Relaxed surfaces of LiZnPSe4 (I-4)

Miller indices refer to the conventional cell with roughly a = 6.1 Å, c = 9.6 Å. A slab's termination, or an adsorbate's site, needn't be the most stable one. Unless it was free, the lattice is the bulk crystal's, which may come from another functional.

A (101) slab (3 Li, 3 P, 12 Se and 3 Zn atoms), relaxed in r2SCAN+rVV10 with the first 7 atoms held:
21
Lattice="6.0267 0 0 -3.0133 5.5672 0 0 0 27.6617" pbc="T T F"
Se -1.333 4.131 12.098
Li 3.013 2.305 12.595
Se 4.419 0.331 13.322
P 0 4.273 13.862
Se 1.333 2.609 14.462
Zn 0 0.674 15.128
Se -1.406 4.455 15.564
Se 2.025 1.61 6.934
Li 0.145 0.277 7.888
Se -1.617 3.679 8.267
P 3.026 1.994 8.779
Se 4.386 0.43 9.626
Zn 0.036 4.01 9.984
Se 1.61 2.236 10.501
Se 4.828 0.716 17.322
Li 0.159 4.363 17.474
Se 1.494 2.445 18.504
P 0.226 0.691 19.041
Zn 3.639 2.412 19.456
Se -1.363 4.622 19.507
Se 4.969 0.948 20.799

A (100) slab (4 Li, 4 P, 16 Se and 4 Zn atoms), relaxed in r2SCAN+rVV10:
28
Lattice="6.0267 0 0 0 9.3623 0 0 0 25.9123" pbc="T T F"
Se 4.928 5.676 7.001
Se 1.252 8.251 7.091
P 5.976 6.967 8.329
Li 3.11 4.919 8.515
Zn 2.676 8.816 8.894
Se 4.691 8.072 9.815
Se 1.36 6.079 9.851
Se 1.676 1.363 9.993
Se 4.429 3.457 10.104
Li 0.023 0.097 11.433
Zn 0.044 4.739 11.405
P 3.029 2.382 11.453
Se 4.32 1.256 12.841
Se 1.62 3.47 12.773
Se 4.72 5.937 13.072
Se 1.393 8.151 13.14
Zn 2.969 0.058 14.507
Li 2.99 4.778 14.479
P 6.011 7.063 14.459
Se 4.611 8.139 15.808
Se 1.337 6.044 15.919
Se 1.654 1.398 16.061
Se 4.349 3.391 16.097
Zn 0.338 4.135 17.019
Li 5.931 0.237 17.397
P 3.064 2.286 17.584
Se 1.761 3.57 18.822
Se 4.112 0.995 18.911

A (101) slab (6 Li, 6 P, 24 Se and 6 Zn atoms), relaxed in r2SCAN+rVV10 with the first 18 atoms held:
42
Lattice="6.0267 0 0 0 11.1344 0 0 0 29.2626" pbc="T T F"
Se 4.693 4.131 12.098
Se 1.68 9.698 12.098
Li 3.013 2.305 12.595
Li 0 7.872 12.595
Se 4.419 0.331 13.322
Se 1.406 5.898 13.322
P 0 4.273 13.862
P 3.013 9.84 13.862
Se 1.333 2.609 14.462
Se 4.347 8.176 14.462
Zn 0 0.674 15.128
Zn 3.013 6.241 15.128
Se 4.621 4.455 15.564
Se 1.607 10.022 15.564
Se 4.693 0.869 17.165
Se 1.68 6.436 17.165
Li 0 4.61 17.662
Li 3.013 10.177 17.662
Se 5.085 7.334 6.903
Li 3.392 5.976 8.128
Se 4.436 3.65 8.169
Se 1.45 9.413 8.294
Li 0.569 0.703 8.661
P 3.023 1.951 8.691
P 0.061 7.7 8.742
Se 1.374 6.092 9.591
Se 4.384 0.519 9.769
Zn 0.003 4.098 9.935
Zn 3.11 9.625 10.016
Se 1.644 2.387 10.474
Se 4.65 7.828 10.467
Se 4.62 8.188 17.974
Se 1.383 2.617 18.174
P 3.206 6.682 18.733
P 0 1.046 18.934
Zn 3.327 2.879 19.441
Se 4.443 4.992 19.542
Se 1.222 10.457 19.626
Zn 5.338 9.059 20.084
Se 2.166 7.458 20.607
Se 4.731 1.42 20.683
Se 4.015 8.221 21.843

A (301) slab (6 Li, 6 P, 24 Se and 6 Zn atoms), relaxed in r2SCAN+rVV10 with the first 16 atoms held:
42
Lattice="6.0267 0 0 -3.0133 14.3631 0 0 0 27.0102" pbc="T T F"
Se -1.607 12.773 11.481
Se 4.347 0.943 11.744
Se 1.607 3.059 12.123
Li 0 9.154 12.068
P 3.013 11.442 12.559
Se 4.693 5.478 12.923
Zn 0 13.731 13.05
Se 1.406 7.564 13.445
Se -1.68 10.097 13.708
Li 3.013 3.945 14.032
Se 1.607 12.213 14.088
P 0 6.233 14.523
Se 1.68 0.268 14.887
Zn 3.013 8.522 15.014
Se 4.419 2.354 15.409
Se 1.333 4.888 15.672
Se -1.173 6.491 6.928
Se 1.205 8.958 7.574
Li 3.076 5.291 8.222
P -0.088 7.421 8.499
Se 1.933 1.395 8.892
Zn 2.644 9.06 9.442
Se 4.428 3.644 9.543
Se 1.341 6.224 9.776
Li 0.167 0.29 10.233
Se -1.357 8.187 10.198
P 2.989 2.259 10.542
Se 1.664 10.705 10.946
Zn 0.04 4.589 11.064
Li 3.085 13.005 15.95
Se -1.382 7.01 16.078
P 3.078 0.938 16.502
Zn 0.385 2.852 16.501
Se 1.733 9.473 16.892
Se -1.601 11.409 17.36
Se 1.45 13.972 17.616
Li -0.055 8.09 17.924
Se 1.811 1.815 18.075
Zn 0.441 11.898 18.374
P 3.14 10.011 18.575
Se 4.201 8.489 19.615
Se 1.839 11.011 20.053

A (112) slab (8 Li, 8 P, 32 Se and 8 Zn atoms), relaxed in r2SCAN+rVV10 with the first 14 atoms held:
56
Lattice="8.523 0 0 0 12.6608 0 0 0 26.6651" pbc="T T F"
P 2.131 2.572 12.571
Li 0 5.738 12.571
Zn 4.262 5.738 12.571
P 2.131 8.903 12.571
Li 0 12.068 12.571
Zn 4.262 12.068 12.571
Se 4.068 1.743 13.256
Se 0.194 1.813 13.333
Se 2.182 4.671 13.28
Se 0.194 8.143 13.333
Se 4.068 8.073 13.256
Se 2.182 11.001 13.28
Se 6.341 4.932 13.567
Se 6.341 11.262 13.567
Se 6.051 11.021 7.326
Se 8.412 7.83 7.405
Se 6.375 6.701 7.474
Se 6.479 1.69 8.885
Li 4.749 9.382 9.112
P 6.368 12.057 9.142
Zn 8.341 9.036 9.513
P 6.424 6.159 9.666
Zn 8.261 2.762 9.97
Se 8.379 5.145 10.121
Se 8.276 11.448 10.104
Se 4.549 5.089 10.176
Se 4.42 11.715 10.21
Se 2.035 2.076 10.421
Se 2.093 8.456 10.414
Li 4.69 2.439 10.498
Se 6.432 8.074 10.736
Zn 8.488 2.222 15.737
P 6.423 5.429 15.719
Zn 0.059 8.584 15.696
P 6.372 11.747 15.725
Li 4.195 2.208 15.805
Li 4.24 8.495 15.769
Se 6.413 1.177 16.455
Se 8.285 4.532 16.465
Se 4.513 4.625 16.5
Se 6.5 7.511 16.464
Se 4.467 10.934 16.521
Se 8.258 10.883 16.471
Se 1.995 1.506 16.846
Se 2.057 7.863 16.85
Li 0.634 6.123 18.214
Zn 3.882 5.693 18.524
Zn 3.686 11.991 18.533
Li 0.355 12.161 18.545
P 2.07 2.219 19.012
P 2.111 8.378 19.124
Se 4.1 1.467 19.534
Se 2.134 4.414 19.544
Se 4.257 7.806 19.507
Se 2.08 10.594 19.627
Se 0.364 1.489 20.057
